Relaxed crystal structures

Ni2RhB (Cmcm), relaxed in r2SCAN:
{"group": "Cmcm", "cell": {"a": 2.847, "b": 8.267, "c": 6.834}, "sites": [["Ni", "8f", 0, 0.1424, 0.0666], ["Rh", "4c", 0, 0.4257, 0.25], ["B", "4c", 0, 0.7296, 0.25]]}

LiNiB (P6222), relaxed in r2SCAN:
{"group": "P6_222", "cell": {"a": 4.78, "c": 8.827}, "sites": [["Li", "3a", 0, 0, 0], ["Ni", "6f", 0.5, 0, 0.2105], ["Li", "3d", 0.5, 0, 0.5], ["B", "6i", 0.3965, 0.793, 0]]}

LiNi2CuB2 (P6222), relaxed in r2SCAN:
{"group": "P6_222", "cell": {"a": 4.839, "c": 8.607}, "sites": [["Li", "3a", 0, 0, 0], ["Ni", "6f", 0.5, 0, 0.2128], ["Cu", "3d", 0.5, 0, 0.5], ["B", "6i", 0.3941, 0.7882, 0]]}

LiNi2ZnB2 (P6222), relaxed in r2SCAN:
{"group": "P6_222", "cell": {"a": 4.895, "c": 8.713}, "sites": [["Li", "3a", 0, 0, 0], ["Ni", "6f", 0.5, 0, 0.2131], ["Zn", "3d", 0.5, 0, 0.5], ["B", "6i", 0.3978, 0.7956, 0]]}

SrNi2B2 (C2/c), relaxed in r2SCAN:
{"group": "C2/c", "cell": {"a": 8.644, "b": 5.665, "c": 7.027, "beta": 130.33}, "sites": [["Sr", "4e", 0, 0.8755, 0.25], ["Ni", "8f", 0.3313, 0.1587, 0.7014], ["B", "8f", -0.1031, 0.4219, -0.0297]]}

LiYNi4B4 (C2), relaxed in r2SCAN:
{"group": "C2", "cell": {"a": 8.295, "b": 5.005, "c": 6.823, "beta": 126.94}, "sites": [["Y", "2a", 0, 0.868, 0], ["Li", "2b", 0, 0.1382, 0.5], ["Ni", "4c", 0.3307, 0.1533, 0.46], ["Ni", "4c", 0.6779, 0.8382, 0.0526], ["B", "4c", 0.9038, 0.3944, 0.725], ["B", "4c", 0.1055, 0.5638, 0.7703]]}

MgNi2B2 (C2/c), relaxed in r2SCAN:
{"group": "C2/c", "cell": {"a": 8.189, "b": 4.737, "c": 6.888, "beta": 126.04}, "sites": [["Mg", "4e", 0, 0.8715, 0.25], ["Ni", "8f", 0.3244, 0.1517, 0.7017], ["B", "8f", -0.0985, 0.4117, -0.0185]]}

Li2Ni3CuB3 (C222), relaxed in r2SCAN:
{"group": "C222", "cell": {"a": 4.815, "b": 8.386, "c": 8.655}, "sites": [["Li", "2a", 0, 0, 0], ["Li", "4i", 0, 0, 0.3278], ["Li", "2c", 0.5, 0, 0.5], ["Cu", "4k", 0.25, 0.25, 0.8315], ["Ni", "4j", 0, 0.5, 0.2133], ["Ni", "4k", 0.25, 0.25, 0.5426], ["Ni", "4k", 0.25, 0.25, 0.1177], ["B", "4g", 0, 0.3955, 0], ["B", "8l", 0.5877, 0.7977, 0.3294]]}

SrNi2B2 (Cmcm), relaxed in r2SCAN:
{"group": "Cmcm", "cell": {"a": 6.135, "b": 4.742, "c": 10.313}, "sites": [["Sr", "4c", 0, 0.2918, 0.25], ["Ni", "8e", 0.296, 0, 0], ["B", "8f", 0, 0.1757, -0.0234]]}

Li3Ni7Zn2B6 (C222), relaxed in r2SCAN:
{"group": "C222", "cell": {"a": 4.884, "b": 8.397, "c": 8.628}, "sites": [["Li", "2a", 0, 0, 0], ["Li", "4i", 0, 0, 0.343], ["Ni", "2c", 0.5, 0, 0.5], ["Zn", "4k", 0.25, 0.25, 0.8332], ["Ni", "4j", 0, 0.5, 0.2126], ["Ni", "4k", 0.25, 0.25, 0.551], ["Ni", "4k", 0.25, 0.25, 0.1242], ["B", "4g", 0, 0.3963, 0], ["B", "8l", 0.6047, 0.8145, 0.3431]]}

LiNi3B2 (P6222), relaxed in r2SCAN:
{"group": "P6_222", "cell": {"a": 4.798, "c": 8.561}, "sites": [["Li", "3a", 0, 0, 0], ["Ni", "6f", 0.5, 0, 0.2097], ["Ni", "3d", 0.5, 0, 0.5], ["B", "6i", 0.3894, 0.7788, 0]]}

LiNi2CuB2 (P6222), relaxed in PBEsol:
{"group": "P6_222", "cell": {"a": 4.83, "c": 8.575}, "sites": [["Li", "3a", 0, 0, 0], ["Ni", "6f", 0.5, 0, 0.2129], ["Cu", "3d", 0.5, 0, 0.5], ["B", "6i", 0.3939, 0.7878, 0]]}

LiMgNi4B3 (C222), relaxed in r2SCAN:
{"group": "C222", "cell": {"a": 4.825, "b": 8.401, "c": 8.69}, "sites": [["Li", "2a", 0, 0, 0], ["Mg", "4i", 0, 0, 0.3189], ["Li", "2c", 0.5, 0, 0.5], ["Ni", "4k", 0.25, 0.25, 0.8299], ["Ni", "4j", 0, 0.5, 0.2092], ["Ni", "4k", 0.25, 0.25, 0.5377], ["Ni", "4k", 0.25, 0.25, 0.1174], ["B", "4g", 0, 0.3909, 0], ["B", "8l", 0.578, 0.7959, 0.3247]]}

NaYNi4B4 (C2), relaxed in r2SCAN:
{"group": "C2", "cell": {"a": 8.344, "b": 5.192, "c": 6.877, "beta": 128}, "sites": [["Y", "2a", 0, 0.87, 0], ["Na", "2b", 0, 0.1252, 0.5], ["Ni", "4c", 0.3302, 0.1531, 0.4565], ["Ni", "4c", 0.675, 0.8387, 0.051], ["B", "4c", 0.8986, 0.4088, 0.7237], ["B", "4c", 0.1056, 0.5717, 0.7764]]}

LiNi2CuB2 (P62), relaxed in r2SCAN:
{"group": "P6_2", "cell": {"a": 4.839, "c": 8.639}, "sites": [["Li", "3a", 0, 0, 0], ["Cu", "3b", 0.5, 0.5, 0.5456], ["Ni", "3b", 0.5, 0.5, 0.1202], ["Ni", "3b", 0.5, 0.5, 0.8327], ["B", "6c", 0.4122, 0.7851, -0.005]]}

LiNi2CuB2 (P21), relaxed in r2SCAN:
{"group": "P2_1", "cell": {"a": 4.417, "b": 4.763, "c": 6.067, "beta": 112.58}, "sites": [["Li", "2a", 0.4576, 0.246, 0.8672], ["Cu", "2a", 0.533, 0.7943, 0.6087], ["Ni", "2a", 0.0111, 0.0132, 0.0504], ["Ni", "2a", -0.007, 0.0185, 0.4486], ["B", "2a", 0.9103, 0.1866, 0.7246], ["B", "2a", 0.0549, 0.8403, 0.7646]]}
